Relaxed crystal structures

CsLi3O2 (C2/m), relaxed in r2SCAN:
{"group": "C2/m", "cell": {"a": 11.467, "b": 3.479, "c": 8.66, "beta": 108.68}, "sites": [["Cs", "4i", 0.3357, 0, 0.3845], ["O", "4i", 0.1188, 0, 0.9235], ["O", "4i", 0.6331, 0, 0.2349], ["Li", "4i", 0.0821, 0, 0.1364], ["Li", "4i", 0.5372, 0, 0.8549], ["Li", "4i", 0.7094, 0, 0.0656]]}

CsLiSc2O4 (R3m), relaxed in r2SCAN:
{"group": "R3m", "cell": {"a": 3.249, "c": 35.656}, "sites": [["Cs", "3a", 0, 0, 0], ["Sc", "3a", 0, 0, 0.4305], ["Sc", "3a", 0, 0, 0.5735], ["Li", "3a", 0, 0, 0.8284], ["O", "3a", 0, 0, 0.7358], ["O", "3a", 0, 0, 0.1294], ["O", "3a", 0, 0, 0.8795], ["O", "3a", 0, 0, 0.2721]]}

CsLiY2O4 (P63/mmc), relaxed in r2SCAN:
{"group": "P6_3/mmc", "cell": {"a": 3.454, "c": 23.616}, "sites": [["Li", "2a", 0, 0, 0], ["O", "4f", "1/3", "2/3", 0.0557], ["Y", "4f", "2/3", "1/3", 0.1041], ["O", "4e", 0, 0, 0.1528], ["Cs", "2c", "1/3", "2/3", 0.25]]}

CsLiY2O4 (P63/mmc), relaxed in r2SCAN:
{"group": "P6_3/mmc", "cell": {"a": 3.507, "c": 25.152}, "sites": [["Li", "2a", 0, 0, 0], ["O", "4e", 0, 0, 0.0705], ["Y", "4f", "1/3", "2/3", 0.1138], ["O", "4f", "2/3", "1/3", 0.1589], ["Cs", "2b", 0, 0, 0.25]]}

Cs2Li3YO4 (Ibam), relaxed in PBE:
{"group": "Ibam", "cell": {"a": 5.389, "b": 10.599, "c": 12.224}, "sites": [["Cs", "8j", 0.196, 0.362, 0], ["Y", "4a", 0, 0, 0.25], ["Li", "4b", 0.5, 0, 0.25], ["Li", "8g", 0, 0.2688, 0.25], ["O", "16k", 0.2597, 0.1247, 0.1737]]}

Cs2Li3TlO4 (Ibam), relaxed in r2SCAN:
{"group": "Ibam", "cell": {"a": 5.257, "b": 10.399, "c": 12.065}, "sites": [["Cs", "8j", 0.2265, 0.3686, 0], ["Tl", "4a", 0, 0, 0.25], ["Li", "4b", 0.5, 0, 0.25], ["Li", "8g", 0, 0.2619, 0.25], ["O", "16k", 0.264, 0.1294, 0.1706]]}

Cs3Li2Tl5O10 (P3m1), relaxed in r2SCAN:
{"group": "P3m1", "cell": {"a": 3.483, "c": 30.859}, "sites": [["O", "1a", 0, 0, 0], ["Li", "1b", "1/3", "2/3", 0.0355], ["O", "1b", "1/3", "2/3", 0.0942], ["Tl", "1c", "2/3", "1/3", 0.1289], ["O", "1a", 0, 0, 0.1689], ["Cs", "1b", "1/3", "2/3", 0.237], ["O", "1c", "2/3", "1/3", 0.313], ["Tl", "1a", 0, 0, 0.3492], ["O", "1b", "1/3", "2/3", 0.3898], ["Li", "1c", "2/3", "1/3", 0.4253], ["O", "1c", "2/3", "1/3", 0.484], ["Tl", "1a", 0, 0, 0.5188], ["O", "1b", "1/3", "2/3", 0.5587], ["Cs", "1c", "2/3", "1/3", 0.6269], ["O", "1a", 0, 0, 0.7028], ["Tl", "1b", "1/3", "2/3", 0.7391], ["O", "1c", "2/3", "1/3", 0.779], ["Cs", "1a", 0, 0, 0.8472], ["O", "1b", "1/3", "2/3", 0.9231], ["Tl", "1c", "2/3", "1/3", 0.9594]]}

CsLi4GaO4 (C2), relaxed in r2SCAN:
{"group": "C2", "cell": {"a": 4.84, "b": 20.338, "c": 4.849, "beta": 89.83}, "sites": [["Cs", "4c", 0.2538, 0.25, 0.7543], ["Ga", "2a", 0, 0.1033, 0], ["Ga", "2a", 0, 0.9134, 0], ["Li", "2b", 0, 0.1143, 0.5], ["Li", "2b", 0, 0.6177, 0.5], ["Li", "2a", 0, 0.4016, 0], ["Li", "2b", 0, 0.8928, 0.5], ["Li", "2b", 0, 0.3932, 0.5], ["Li", "2a", 0, 0.5294, 0], ["Li", "2b", 0, 0.0048, 0.5], ["Li", "2b", 0, 0.5051, 0.5], ["O", "4c", 0.2317, 0.0581, 0.7359], ["O", "4c", 0.2165, 0.1541, 0.2369], ["O", "4c", 0.25, 0.9497, 0.2581], ["O", "4c", 0.2315, 0.8621, 0.7749]]}

CsLi2VO4 (Imm2), relaxed in r2SCAN:
{"group": "Imm2", "cell": {"a": 8.079, "b": 5.575, "c": 6.511}, "sites": [["V", "2a", 0, 0, 0], ["Cs", "2b", 0, 0.5, 0.376], ["Li", "4c", 0.3433, 0, 0.3333], ["O", "4c", 0.1709, 0, 0.1531], ["O", "4d", 0, 0.2533, 0.8497]]}
